Relaxed structures from a DFT study of Sn at the Σ5 (210)[001] symmetric tilt grain boundary in bcc Mo

They can include metastable forms and reference structures, such as a clean host or a free molecule. Learned potentials proposed many of the starting structures, and made any amorphous part.

A periodic cell (Mo145Sn), relaxed in r2SCAN with the first 21 atoms held:
146
Lattice="12.6031 0 0 0 7.0453 0 0 0 26.1918" pbc="T T T"
Mo 9.452 1.679 0
Mo 4.401 1.765 0.131
Mo 6.965 1.769 0.29
Mo 2.405 4.184 1.033
Mo 5.536 4.225 1.046
Mo 8.645 4.182 1.039
Mo 11.814 4.15 1.012
Mo 0.781 6.439 1.406
Mo 10.29 6.401 1.434
Mo 7.126 6.347 1.508
Mo 3.927 6.376 1.476
Mo 11.779 6.347 24.684
Mo 2.375 6.376 24.716
Mo 5.52 6.439 24.786
Mo 8.614 6.401 24.758
Mo 0.765 4.225 25.146
Mo 3.897 4.184 25.158
Mo 7.091 4.15 25.18
Mo 10.26 4.182 25.152
Mo 11.94 1.769 25.902
Mo 1.901 1.765 26.061
Mo 11.822 1.416 2.27
Mo 2.428 1.408 2.37
Mo 8.665 1.39 2.444
Mo 5.529 1.386 2.48
Mo 0.813 3.526 3.027
Mo 10.243 3.523 3.038
Mo 3.973 3.537 3.071
Mo 7.093 3.524 3.083
Mo 2.378 5.664 3.698
Mo 5.525 5.654 3.737
Mo 8.682 5.652 3.713
Mo 11.837 5.665 3.659
Mo 0.802 0.695 4.408
Mo 3.945 0.696 4.444
Mo 10.267 0.686 4.415
Mo 7.102 0.694 4.462
Mo 2.375 2.83 5.142
Mo 11.831 2.827 5.102
Mo 5.52 2.834 5.19
Mo 8.678 2.829 5.152
Mo 0.802 4.929 5.81
Mo 7.097 4.938 5.848
Mo 10.255 4.936 5.813
Mo 3.946 4.945 5.851
Mo 2.368 7.042 6.539
Mo 8.676 7.043 6.537
Mo 11.833 7.042 6.504
Mo 5.517 7.043 6.57
Mo 0.8 2.105 7.243
Mo 10.252 2.1 7.224
Mo 3.941 2.113 7.258
Mo 7.093 2.107 7.272
Mo 2.37 4.212 7.931
Mo 8.674 4.21 7.921
Mo 11.827 4.206 7.895
Mo 5.52 4.214 7.959
Mo 0.795 6.347 8.628
Mo 10.247 6.355 8.627
Mo 3.942 6.359 8.687
Mo 7.091 6.352 8.658
Mo 2.354 1.383 9.388
Mo 5.53 1.386 9.414
Mo 8.676 1.383 9.374
Mo 11.817 1.382 9.356
Mo 0.762 3.517 10.011
Mo 3.936 3.525 10.031
Mo 7.119 3.521 10.034
Mo 10.247 3.516 9.998
Mo 8.689 5.655 10.639
Mo 11.809 5.656 10.614
Mo 2.264 5.601 10.698
Mo 5.614 5.59 10.738
Mo 0.837 0.678 11.616
Mo 7.032 0.661 11.645
Mo 10.236 0.707 11.588
Sn 3.947 0.596 11.966
Mo 11.798 2.836 12.047
Mo 8.694 2.842 12.053
Mo 2.306 2.957 12.069
Mo 5.566 2.976 12.083
Mo 10.295 5.262 12.786
Mo 0.205 5.318 13.015
Mo 7.802 5.321 13.073
Mo 2.682 5.266 13.284
Mo 5.323 5.288 13.357
Mo 0.815 2.88 14.139
Mo 10.234 2.895 14.115
Mo 3.947 2.863 14.153
Mo 7.065 2.876 14.152
Mo 8.707 0.631 14.527
Mo 11.777 0.62 14.505
Mo 2.307 0.71 14.676
Mo 5.574 0.719 14.697
Mo 10.234 5.629 15.361
Mo 0.824 5.657 15.5
Mo 7.069 5.66 15.541
Mo 3.943 5.695 15.589
Mo 8.649 3.526 16.148
Mo 11.821 3.529 16.13
Mo 2.383 3.545 16.175
Mo 5.496 3.545 16.194
Mo 0.785 1.402 16.801
Mo 7.086 1.4 16.833
Mo 10.234 1.382 16.767
Mo 3.938 1.416 16.86
Mo 8.669 6.359 17.532
Mo 11.803 6.363 17.509
Mo 2.356 6.363 17.563
Mo 5.516 6.361 17.582
Mo 0.781 4.226 18.243
Mo 10.233 4.224 18.218
Mo 3.938 4.23 18.297
Mo 7.089 4.224 18.282
Mo 2.356 2.121 18.947
Mo 8.658 2.119 18.938
Mo 11.8 2.122 18.916
Mo 5.514 2.119 18.968
Mo 0.773 0.012 19.63
Mo 10.225 0.008 19.619
Mo 3.938 0.012 19.681
Mo 7.088 0.011 19.679
Mo 11.801 4.951 20.335
Mo 5.513 4.944 20.392
Mo 8.658 4.945 20.363
Mo 2.356 4.95 20.368
Mo 0.771 2.842 21.012
Mo 10.225 2.84 21.013
Mo 3.93 2.841 21.07
Mo 7.081 2.838 21.081
Mo 11.798 0.701 21.73
Mo 2.358 0.701 21.758
Mo 5.509 0.701 21.796
Mo 8.646 0.699 21.765
Mo 0.775 5.66 22.458
Mo 3.932 5.668 22.507
Mo 7.079 5.675 22.528
Mo 10.224 5.661 22.465
Mo 2.331 3.537 23.132
Mo 8.668 3.533 23.145
Mo 11.814 3.533 23.104
Mo 5.497 3.53 23.168
Mo 0.769 1.389 23.713
Mo 10.243 1.399 23.738
Mo 3.874 1.409 23.828
Mo 7.088 1.425 23.916

A periodic cell (Mo145Sn), relaxed in r2SCAN with the first 21 atoms held:
146
Lattice="12.6031 0 0 0 7.0453 0 0 0 26.1918" pbc="T T T"
Mo 9.452 1.679 0
Mo 4.401 1.765 0.131
Mo 6.965 1.769 0.29
Mo 2.405 4.184 1.033
Mo 5.536 4.225 1.046
Mo 8.645 4.182 1.039
Mo 11.814 4.15 1.012
Mo 0.781 6.439 1.406
Mo 10.29 6.401 1.434
Mo 7.126 6.347 1.508
Mo 3.927 6.376 1.476
Mo 11.779 6.347 24.684
Mo 2.375 6.376 24.716
Mo 5.52 6.439 24.786
Mo 8.614 6.401 24.758
Mo 0.765 4.225 25.146
Mo 3.897 4.184 25.158
Mo 7.091 4.15 25.18
Mo 10.26 4.182 25.152
Mo 11.94 1.769 25.902
Mo 1.901 1.765 26.061
Mo 11.821 1.417 2.271
Mo 2.429 1.403 2.362
Mo 5.533 1.385 2.481
Mo 8.664 1.392 2.45
Mo 0.814 3.524 3.026
Mo 10.243 3.523 3.039
Mo 3.978 3.531 3.064
Mo 7.097 3.528 3.089
Mo 2.383 5.661 3.693
Mo 5.533 5.652 3.737
Mo 8.685 5.652 3.719
Mo 11.837 5.665 3.659
Mo 0.803 0.691 4.397
Mo 3.951 0.695 4.448
Mo 10.267 0.689 4.425
Mo 7.109 0.692 4.46
Mo 2.379 2.829 5.125
Mo 11.832 2.828 5.101
Mo 5.532 2.833 5.19
Mo 8.682 2.828 5.169
Mo 0.806 4.936 5.806
Mo 3.958 4.935 5.837
Mo 10.258 4.929 5.817
Mo 7.109 4.944 5.861
Mo 2.381 7.044 6.525
Mo 11.832 7.043 6.501
Mo 5.53 7.041 6.57
Mo 8.688 7.041 6.555
Mo 0.804 2.101 7.218
Mo 10.255 2.103 7.249
Mo 3.957 2.107 7.266
Mo 7.106 2.111 7.266
Mo 2.381 4.209 7.912
Mo 8.685 4.211 7.943
Mo 11.834 4.208 7.894
Mo 5.532 4.213 7.961
Mo 10.259 6.347 8.633
Mo 0.804 6.354 8.621
Mo 3.96 6.349 8.653
Mo 7.107 6.358 8.692
Mo 2.373 1.383 9.369
Mo 5.518 1.382 9.413
Mo 8.697 1.385 9.396
Mo 11.838 1.382 9.352
Mo 0.794 3.517 9.994
Mo 3.925 3.519 10.032
Mo 7.107 3.524 10.037
Mo 10.283 3.517 10.015
Mo 2.359 5.652 10.63
Mo 11.843 5.658 10.619
Mo 5.442 5.586 10.746
Mo 8.787 5.603 10.697
Mo 0.813 0.707 11.581
Mo 4.008 0.661 11.645
Mo 10.204 0.671 11.617
Sn 7.085 0.595 11.969
Mo 11.841 2.825 12.044
Mo 2.34 2.853 12.052
Mo 5.469 2.976 12.085
Mo 8.732 2.951 12.072
Mo 0.729 5.266 12.783
Mo 10.808 5.283 13.013
Mo 3.209 5.345 13.074
Mo 8.322 5.265 13.267
Mo 5.684 5.279 13.376
Mo 0.782 2.898 14.111
Mo 3.954 2.882 14.148
Mo 10.203 2.869 14.145
Mo 7.073 2.859 14.156
Mo 2.305 0.634 14.524
Mo 11.836 0.615 14.503
Mo 5.437 0.723 14.697
Mo 8.701 0.702 14.683
Mo 0.773 5.63 15.358
Mo 3.94 5.664 15.544
Mo 10.182 5.652 15.497
Mo 7.069 5.692 15.591
Mo 2.356 3.53 16.139
Mo 11.786 3.528 16.131
Mo 5.51 3.545 16.194
Mo 8.622 3.54 16.182
Mo 0.764 1.385 16.76
Mo 3.92 1.405 16.828
Mo 10.215 1.396 16.809
Mo 7.068 1.413 16.866
Mo 2.333 6.364 17.524
Mo 11.801 6.361 17.508
Mo 5.492 6.361 17.582
Mo 8.647 6.359 17.572
Mo 0.769 4.224 18.211
Mo 10.222 4.224 18.25
Mo 3.918 4.227 18.273
Mo 7.068 4.228 18.306
Mo 2.34 2.124 18.927
Mo 11.796 2.119 18.918
Mo 5.49 2.119 18.968
Mo 8.644 2.118 18.957
Mo 0.769 0.009 19.609
Mo 10.22 0.009 19.639
Mo 3.915 0.013 19.663
Mo 7.067 0.011 19.697
Mo 11.798 4.95 20.334
Mo 5.494 4.944 20.392
Mo 8.647 4.944 20.38
Mo 2.344 4.952 20.351
Mo 0.767 2.842 20.996
Mo 10.22 2.839 21.028
Mo 3.914 2.84 21.058
Mo 7.066 2.839 21.093
Mo 2.348 0.703 21.747
Mo 11.796 0.7 21.73
Mo 5.494 0.701 21.795
Mo 8.635 0.698 21.777
Mo 0.77 5.659 22.449
Mo 3.919 5.67 22.497
Mo 7.067 5.673 22.537
Mo 10.22 5.661 22.474
Mo 2.326 3.54 23.125
Mo 11.811 3.533 23.104
Mo 5.488 3.53 23.168
Mo 8.662 3.532 23.153
Mo 0.765 1.39 23.709
Mo 10.24 1.399 23.742
Mo 3.867 1.411 23.823
Mo 7.078 1.424 23.921

A periodic cell (Mo145Sn), relaxed in r2SCAN with the first 21 atoms held:
146
Lattice="12.6031 0 0 0 7.0453 0 0 0 26.1918" pbc="T T T"
Mo 9.452 1.679 0
Mo 4.401 1.765 0.131
Mo 6.965 1.769 0.29
Mo 2.405 4.184 1.033
Mo 5.536 4.225 1.046
Mo 8.645 4.182 1.039
Mo 11.814 4.15 1.012
Mo 0.781 6.439 1.406
Mo 10.29 6.401 1.434
Mo 7.126 6.347 1.508
Mo 3.927 6.376 1.476
Mo 11.779 6.347 24.684
Mo 2.375 6.376 24.716
Mo 5.52 6.439 24.786
Mo 8.614 6.401 24.758
Mo 0.765 4.225 25.146
Mo 3.897 4.184 25.158
Mo 7.091 4.15 25.18
Mo 10.26 4.182 25.152
Mo 11.94 1.769 25.902
Mo 1.901 1.765 26.061
Mo 11.817 1.422 2.28
Mo 2.426 1.406 2.361
Mo 5.534 1.384 2.474
Mo 8.668 1.393 2.452
Mo 0.811 3.526 3.026
Mo 10.245 3.532 3.049
Mo 3.976 3.532 3.062
Mo 7.099 3.525 3.083
Mo 2.377 5.664 3.688
Mo 5.534 5.655 3.729
Mo 8.689 5.655 3.722
Mo 11.834 5.669 3.666
Mo 0.799 0.697 4.406
Mo 3.948 0.693 4.432
Mo 10.269 0.693 4.426
Mo 7.113 0.696 4.463
Mo 2.374 2.831 5.121
Mo 11.831 2.832 5.12
Mo 5.532 2.836 5.17
Mo 8.689 2.831 5.174
Mo 0.799 4.933 5.808
Mo 3.954 4.945 5.829
Mo 7.115 4.939 5.849
Mo 10.262 4.941 5.835
Mo 2.369 0 6.518
Mo 11.834 0 6.518
Mo 5.536 0.003 6.551
Mo 8.693 7.041 6.563
Mo 0.796 2.108 7.24
Mo 3.952 2.106 7.236
Mo 10.26 2.113 7.248
Mo 7.115 2.11 7.275
Mo 2.376 4.211 7.901
Mo 5.535 4.213 7.934
Mo 11.833 4.214 7.918
Mo 8.688 4.215 7.954
Mo 0.803 6.351 8.624
Mo 3.956 6.361 8.637
Mo 7.116 6.355 8.663
Mo 10.259 6.359 8.672
Mo 2.381 1.386 9.36
Mo 5.526 1.388 9.387
Mo 8.674 1.383 9.406
Mo 11.845 1.386 9.374
Mo 0.826 3.521 10.007
Mo 3.941 3.523 10.006
Mo 7.08 3.524 10.038
Mo 10.26 3.524 10.023
Mo 2.385 5.662 10.616
Mo 5.509 5.655 10.646
Mo 11.93 5.612 10.679
Mo 8.607 5.585 10.751
Mo 0.753 0.685 11.604
Mo 3.971 0.711 11.598
Mo 7.164 0.664 11.653
Sn 10.232 0.605 11.962
Mo 2.384 2.833 12.046
Mo 5.489 2.866 12.059
Mo 8.623 2.984 12.085
Mo 11.882 2.952 12.063
Mo 3.839 5.274 12.8
Mo 1.303 5.3 12.989
Mo 6.317 5.371 13.097
Mo 11.422 5.263 13.236
Mo 8.792 5.29 13.388
Mo 0.752 2.88 14.138
Mo 3.934 2.905 14.118
Mo 7.099 2.891 14.149
Mo 10.216 2.862 14.154
Mo 2.38 0.616 14.503
Mo 5.447 0.648 14.538
Mo 8.577 0.729 14.692
Mo 11.851 0.704 14.668
Mo 3.927 5.633 15.376
Mo 0.728 5.654 15.481
Mo 7.078 5.668 15.558
Mo 10.213 5.696 15.581
Mo 2.334 3.53 16.136
Mo 5.503 3.529 16.155
Mo 11.77 3.545 16.169
Mo 8.653 3.55 16.192
Mo 0.765 1.399 16.797
Mo 3.914 1.387 16.778
Mo 7.063 1.407 16.836
Mo 10.214 1.417 16.851
Mo 2.349 6.362 17.512
Mo 5.479 6.364 17.542
Mo 8.635 6.366 17.577
Mo 11.798 6.364 17.555
Mo 0.772 4.227 18.239
Mo 3.919 4.225 18.233
Mo 7.06 4.228 18.287
Mo 10.214 4.232 18.284
Mo 2.349 2.122 18.924
Mo 5.486 2.123 18.946
Mo 11.796 2.121 18.939
Mo 8.632 2.122 18.962
Mo 0.778 0.013 19.627
Mo 3.92 0.01 19.636
Mo 7.052 0.015 19.682
Mo 10.21 0.012 19.665
Mo 2.351 4.951 20.346
Mo 5.489 4.947 20.375
Mo 8.636 4.949 20.383
Mo 11.798 4.952 20.355
Mo 0.772 2.844 21.009
Mo 3.917 2.84 21.038
Mo 10.212 2.843 21.044
Mo 7.058 2.841 21.083
Mo 2.354 0.703 21.746
Mo 11.795 0.701 21.741
Mo 5.49 0.704 21.783
Mo 8.627 0.7 21.779
Mo 0.773 5.661 22.457
Mo 3.921 5.669 22.486
Mo 7.061 5.676 22.529
Mo 10.216 5.662 22.485
Mo 2.328 3.541 23.123
Mo 11.812 3.531 23.112
Mo 5.486 3.535 23.16
Mo 8.658 3.532 23.154
Mo 0.768 1.39 23.712
Mo 10.238 1.4 23.747
Mo 3.87 1.411 23.818
Mo 7.076 1.426 23.917

A periodic cell (Mo145Sn), relaxed in r2SCAN with the first 21 atoms held:
146
Lattice="12.6031 0 0 0 7.0453 0 0 0 26.1918" pbc="T T T"
Mo 9.452 1.679 0
Mo 4.401 1.765 0.131
Mo 6.965 1.769 0.29
Mo 2.405 4.184 1.033
Mo 5.536 4.225 1.046
Mo 8.645 4.182 1.039
Mo 11.814 4.15 1.012
Mo 0.781 6.439 1.406
Mo 10.29 6.401 1.434
Mo 7.126 6.347 1.508
Mo 3.927 6.376 1.476
Mo 11.779 6.347 24.684
Mo 2.375 6.376 24.716
Mo 5.52 6.439 24.786
Mo 8.614 6.401 24.758
Mo 0.765 4.225 25.146
Mo 3.897 4.184 25.158
Mo 7.091 4.15 25.18
Mo 10.26 4.182 25.152
Mo 11.94 1.769 25.902
Mo 1.901 1.765 26.061
Mo 11.82 1.42 2.279
Mo 2.424 1.408 2.369
Mo 8.665 1.389 2.443
Mo 5.529 1.383 2.473
Mo 0.81 3.53 3.036
Mo 10.243 3.525 3.039
Mo 3.97 3.532 3.065
Mo 7.093 3.522 3.08
Mo 2.37 5.664 3.7
Mo 5.523 5.653 3.728
Mo 8.685 5.652 3.71
Mo 11.835 5.668 3.666
Mo 0.798 0.696 4.407
Mo 3.938 0.696 4.446
Mo 7.103 0.689 4.448
Mo 10.268 0.692 4.424
Mo 2.366 2.832 5.147
Mo 8.68 2.829 5.149
Mo 11.831 2.829 5.12
Mo 5.518 2.834 5.17
Mo 0.795 4.939 5.827
Mo 3.936 4.937 5.837
Mo 7.098 4.943 5.839
Mo 10.258 4.93 5.816
Mo 5.508 0 6.549
Mo 2.36 7.041 6.545
Mo 8.684 7.041 6.535
Mo 11.829 7.042 6.519
Mo 0.792 2.11 7.24
Mo 7.095 2.102 7.241
Mo 10.257 2.105 7.248
Mo 3.931 2.108 7.267
Mo 2.363 4.213 7.94
Mo 5.514 4.211 7.932
Mo 8.675 4.207 7.914
Mo 11.824 4.21 7.918
Mo 10.248 6.348 8.632
Mo 7.09 6.359 8.643
Mo 0.788 6.356 8.668
Mo 3.931 6.351 8.654
Mo 2.372 1.382 9.397
Mo 5.518 1.384 9.386
Mo 8.663 1.383 9.371
Mo 11.807 1.382 9.376
Mo 0.78 3.52 10.017
Mo 3.959 3.521 10.031
Mo 7.095 3.519 10.01
Mo 10.213 3.518 10.013
Mo 5.532 5.655 10.647
Mo 8.655 5.658 10.62
Mo 2.447 5.586 10.737
Mo 11.72 5.606 10.685
Mo 3.872 0.662 11.643
Mo 7.069 0.709 11.602
Mo 10.287 0.683 11.615
Sn 0.801 0.602 11.96
Mo 8.649 2.835 12.053
Mo 5.542 2.856 12.057
Mo 2.409 2.984 12.079
Mo 11.755 2.954 12.066
Mo 7.179 5.265 12.802
Mo 9.706 5.316 12.999
Mo 4.696 5.353 13.09
Mo 12.181 5.268 13.256
Mo 2.215 5.291 13.37
Mo 3.917 2.886 14.147
Mo 7.082 2.898 14.122
Mo 10.267 2.885 14.141
Mo 0.802 2.866 14.15
Mo 5.562 0.644 14.532
Mo 8.632 0.62 14.514
Mo 2.432 0.725 14.688
Mo 11.76 0.711 14.668
Mo 7.085 5.633 15.376
Mo 3.93 5.664 15.55
Mo 10.28 5.658 15.493
Mo 0.797 5.699 15.577
Mo 8.672 3.529 16.141
Mo 5.503 3.528 16.155
Mo 11.838 3.547 16.17
Mo 2.352 3.551 16.186
Mo 0.788 1.42 16.844
Mo 3.944 1.405 16.828
Mo 7.091 1.385 16.785
Mo 10.238 1.401 16.803
Mo 5.529 6.362 17.54
Mo 8.655 6.362 17.523
Mo 2.369 6.366 17.568
Mo 11.808 6.366 17.556
Mo 7.089 4.224 18.241
Mo 10.231 4.228 18.247
Mo 0.788 4.233 18.277
Mo 3.948 4.226 18.276
Mo 5.518 2.121 18.947
Mo 8.651 2.123 18.932
Mo 11.803 2.122 18.939
Mo 2.369 2.122 18.953
Mo 10.216 0.012 19.637
Mo 0.785 0.014 19.655
Mo 3.953 0.013 19.665
Mo 7.084 0.01 19.653
Mo 5.518 4.945 20.374
Mo 8.651 4.947 20.36
Mo 2.368 4.952 20.37
Mo 11.802 4.953 20.355
Mo 0.779 2.846 21.027
Mo 10.22 2.842 21.027
Mo 3.939 2.84 21.061
Mo 7.079 2.84 21.059
Mo 11.799 0.701 21.742
Mo 2.367 0.702 21.761
Mo 5.513 0.703 21.784
Mo 8.639 0.702 21.764
Mo 0.78 5.661 22.47
Mo 3.938 5.67 22.499
Mo 7.077 5.673 22.516
Mo 10.221 5.663 22.473
Mo 2.336 3.537 23.132
Mo 8.665 3.536 23.144
Mo 11.814 3.531 23.112
Mo 5.498 3.533 23.16
Mo 0.771 1.39 23.718
Mo 10.241 1.4 23.742
Mo 3.878 1.409 23.826
Mo 7.088 1.424 23.908

A periodic cell (Mo145Sn), relaxed in r2SCAN with the first 21 atoms held:
146
Lattice="12.6031 0 0 0 7.0453 0 0 0 26.1918" pbc="T T T"
Mo 9.452 1.679 0
Mo 4.401 1.765 0.131
Mo 6.965 1.769 0.29
Mo 2.405 4.184 1.033
Mo 5.536 4.225 1.046
Mo 8.645 4.182 1.039
Mo 11.814 4.15 1.012
Mo 0.781 6.439 1.406
Mo 10.29 6.401 1.434
Mo 7.126 6.347 1.508
Mo 3.927 6.376 1.476
Mo 11.779 6.347 24.684
Mo 2.375 6.376 24.716
Mo 5.52 6.439 24.786
Mo 8.614 6.401 24.758
Mo 0.765 4.225 25.146
Mo 3.897 4.184 25.158
Mo 7.091 4.15 25.18
Mo 10.26 4.182 25.152
Mo 11.94 1.769 25.902
Mo 1.901 1.765 26.061
Mo 11.819 1.419 2.272
Mo 2.429 1.406 2.364
Mo 8.662 1.391 2.448
Mo 5.532 1.386 2.48
Mo 0.814 3.522 3.02
Mo 10.242 3.525 3.037
Mo 3.977 3.533 3.067
Mo 7.095 3.526 3.085
Mo 2.381 5.662 3.692
Mo 5.53 5.655 3.737
Mo 8.682 5.653 3.717
Mo 11.835 5.666 3.654
Mo 0.802 0.691 4.393
Mo 3.949 0.694 4.441
Mo 10.265 0.688 4.413
Mo 7.104 0.695 4.464
Mo 2.378 2.828 5.127
Mo 11.83 2.826 5.096
Mo 5.527 2.837 5.192
Mo 8.678 2.831 5.164
Mo 0.803 4.929 5.795
Mo 3.954 4.942 5.841
Mo 10.254 4.935 5.812
Mo 7.103 4.941 5.853
Mo 2.378 7.042 6.525
Mo 11.83 7.043 6.493
Mo 5.529 7.044 6.576
Mo 8.677 7.043 6.552
Mo 0.801 2.1 7.22
Mo 10.251 2.102 7.233
Mo 3.952 2.105 7.257
Mo 7.1 2.113 7.28
Mo 2.383 4.203 7.906
Mo 8.676 4.21 7.944
Mo 11.825 4.203 7.875
Mo 5.531 4.215 7.981
Mo 0.796 6.339 8.591
Mo 10.236 6.352 8.621
Mo 3.959 6.354 8.663
Mo 7.098 6.355 8.681
Mo 11.827 1.378 9.337
Mo 2.368 1.368 9.367
Mo 5.527 1.379 9.424
Mo 8.674 1.39 9.39
Mo 0.79 3.506 9.982
Mo 3.941 3.512 10.036
Mo 10.266 3.51 10.003
Mo 7.108 3.526 10.059
Mo 2.359 5.631 10.619
Mo 11.818 5.654 10.556
Mo 8.716 5.644 10.697
Mo 5.526 5.624 10.813
Mo 0.808 0.712 11.525
Mo 10.202 0.684 11.614
Mo 7.07 0.63 11.68
Mo 3.985 0.659 11.679
Mo 2.355 2.84 12.038
Mo 11.827 2.79 12.027
Mo 5.506 2.91 12.079
Mo 8.709 2.884 12.058
Sn 0.655 5.183 12.789
Mo 10.574 5.3 12.921
Mo 3.271 5.433 13.089
Mo 8.157 5.315 13.207
Mo 5.667 5.294 13.396
Mo 7.073 2.841 14.141
Mo 3.949 2.917 14.139
Mo 10.213 2.897 14.133
Mo 0.79 2.789 14.155
Mo 2.351 0.701 14.641
Mo 5.488 0.72 14.598
Mo 8.671 0.679 14.559
Mo 11.795 0.661 14.585
Mo 0.79 5.646 15.463
Mo 10.18 5.649 15.457
Mo 3.946 5.679 15.561
Mo 7.082 5.673 15.599
Mo 2.362 3.545 16.167
Mo 5.513 3.537 16.192
Mo 8.633 3.522 16.168
Mo 11.795 3.534 16.151
Mo 0.771 1.398 16.811
Mo 3.919 1.415 16.828
Mo 7.074 1.404 16.846
Mo 10.233 1.389 16.793
Mo 11.808 6.355 17.518
Mo 2.338 6.366 17.55
Mo 5.503 6.367 17.576
Mo 8.658 6.362 17.555
Mo 0.775 4.229 18.239
Mo 10.222 4.224 18.243
Mo 3.93 4.228 18.281
Mo 7.077 4.219 18.303
Mo 2.351 2.122 18.939
Mo 8.646 2.115 18.949
Mo 11.798 2.116 18.924
Mo 5.502 2.117 18.967
Mo 0.774 0.009 19.628
Mo 10.221 0.009 19.637
Mo 3.927 0.013 19.669
Mo 7.075 0.008 19.689
Mo 11.8 4.948 20.34
Mo 5.502 4.945 20.389
Mo 8.651 4.944 20.374
Mo 2.351 4.951 20.361
Mo 0.77 2.841 21.011
Mo 10.22 2.84 21.028
Mo 3.923 2.841 21.064
Mo 7.073 2.836 21.088
Mo 11.797 0.699 21.735
Mo 2.353 0.702 21.755
Mo 5.501 0.7 21.795
Mo 8.638 0.697 21.773
Mo 0.772 5.659 22.457
Mo 3.925 5.668 22.502
Mo 7.072 5.671 22.533
Mo 10.221 5.66 22.475
Mo 2.328 3.538 23.129
Mo 11.813 3.531 23.107
Mo 5.491 3.529 23.167
Mo 8.665 3.531 23.151
Mo 0.767 1.387 23.716
Mo 10.241 1.397 23.742
Mo 3.871 1.409 23.826
Mo 7.082 1.422 23.92

A periodic cell (Mo145Sn), relaxed in r2SCAN with the first 21 atoms held:
146
Lattice="12.6031 0 0 0 7.0453 0 0 0 26.1918" pbc="T T T"
Mo 9.452 1.679 0
Mo 4.401 1.765 0.131
Mo 6.965 1.769 0.29
Mo 2.405 4.184 1.033
Mo 5.536 4.225 1.046
Mo 8.645 4.182 1.039
Mo 11.814 4.15 1.012
Mo 0.781 6.439 1.406
Mo 10.29 6.401 1.434
Mo 7.126 6.347 1.508
Mo 3.927 6.376 1.476
Mo 11.779 6.347 24.684
Mo 2.375 6.376 24.716
Mo 5.52 6.439 24.786
Mo 8.614 6.401 24.758
Mo 0.765 4.225 25.146
Mo 3.897 4.184 25.158
Mo 7.091 4.15 25.18
Mo 10.26 4.182 25.152
Mo 11.94 1.769 25.902
Mo 1.901 1.765 26.061
Mo 11.818 1.417 2.27
Mo 2.426 1.407 2.367
Mo 8.66 1.391 2.446
Mo 5.529 1.385 2.48
Mo 0.813 3.525 3.024
Mo 10.242 3.522 3.033
Mo 3.975 3.533 3.067
Mo 7.093 3.526 3.085
Mo 2.379 5.664 3.696
Mo 5.527 5.654 3.739
Mo 8.68 5.651 3.713
Mo 11.835 5.665 3.654
Mo 0.802 0.692 4.396
Mo 3.947 0.697 4.448
Mo 10.264 0.686 4.411
Mo 7.102 0.693 4.458
Mo 2.377 2.833 5.137
Mo 11.829 2.826 5.095
Mo 5.523 2.837 5.192
Mo 8.675 2.827 5.155
Mo 0.804 4.935 5.803
Mo 3.949 4.941 5.842
Mo 10.255 4.929 5.803
Mo 7.098 4.943 5.852
Mo 2.376 0 6.535
Mo 8.675 7.041 6.541
Mo 11.831 7.042 6.494
Mo 5.515 0 6.577
Mo 0.8 2.102 7.225
Mo 10.252 2.099 7.227
Mo 3.943 2.113 7.272
Mo 7.091 2.106 7.266
Mo 2.375 4.211 7.932
Mo 8.668 4.204 7.918
Mo 11.833 4.202 7.874
Mo 5.519 4.215 7.98
Mo 10.251 6.339 8.597
Mo 0.811 6.351 8.615
Mo 3.947 6.353 8.675
Mo 7.085 6.356 8.669
Mo 11.822 1.378 9.336
Mo 2.369 1.389 9.379
Mo 5.514 1.378 9.427
Mo 8.675 1.369 9.377
Mo 0.772 3.51 9.996
Mo 7.097 3.514 10.043
Mo 10.249 3.506 9.987
Mo 3.93 3.525 10.053
Mo 8.686 5.632 10.626
Mo 11.828 5.654 10.556
Mo 2.329 5.644 10.689
Mo 5.518 5.625 10.814
Mo 10.226 0.712 11.53
Mo 0.835 0.686 11.605
Mo 3.967 0.631 11.673
Mo 7.053 0.659 11.689
Mo 8.683 2.839 12.043
Mo 11.814 2.79 12.027
Mo 2.324 2.888 12.052
Mo 5.525 2.91 12.079
Sn 10.392 5.183 12.796
Mo 0.473 5.307 12.91
Mo 7.773 5.426 13.097
Mo 2.887 5.32 13.197
Mo 5.375 5.293 13.397
Mo 3.951 2.843 14.138
Mo 0.809 2.9 14.127
Mo 7.074 2.913 14.143
Mo 10.237 2.786 14.16
Mo 2.35 0.68 14.55
Mo 5.533 0.72 14.599
Mo 8.671 0.703 14.649
Mo 11.831 0.66 14.585
Mo 0.839 5.649 15.45
Mo 10.223 5.644 15.469
Mo 3.939 5.674 15.595
Mo 7.075 5.679 15.565
Mo 2.381 3.524 16.16
Mo 5.5 3.537 16.193
Mo 8.65 3.544 16.174
Mo 11.819 3.533 16.154
Mo 0.775 1.392 16.785
Mo 3.938 1.405 16.839
Mo 7.095 1.412 16.834
Mo 10.236 1.395 16.82
Mo 2.353 6.364 17.544
Mo 11.804 6.357 17.517
Mo 5.512 6.368 17.576
Mo 8.672 6.362 17.56
Mo 0.788 4.224 18.234
Mo 10.235 4.228 18.247
Mo 3.938 4.22 18.293
Mo 7.084 4.226 18.291
Mo 2.359 2.117 18.938
Mo 8.654 2.12 18.95
Mo 11.806 2.116 18.925
Mo 5.508 2.117 18.967
Mo 0.779 0.009 19.626
Mo 10.226 0.007 19.639
Mo 3.933 0.008 19.673
Mo 7.083 0.012 19.686
Mo 11.804 4.95 20.34
Mo 2.355 4.948 20.36
Mo 5.509 4.944 20.39
Mo 8.655 4.944 20.375
Mo 0.777 2.842 21.01
Mo 10.226 2.84 21.029
Mo 3.928 2.837 21.065
Mo 7.077 2.84 21.087
Mo 11.801 0.7 21.735
Mo 2.358 0.699 21.755
Mo 5.504 0.699 21.795
Mo 8.642 0.699 21.774
Mo 0.776 5.659 22.458
Mo 3.929 5.665 22.502
Mo 7.076 5.673 22.532
Mo 10.225 5.661 22.474
Mo 2.33 3.535 23.129
Mo 11.814 3.531 23.107
Mo 5.495 3.529 23.168
Mo 8.667 3.533 23.152
Mo 0.77 1.388 23.714
Mo 10.243 1.397 23.744
Mo 3.874 1.407 23.827
Mo 7.085 1.423 23.92
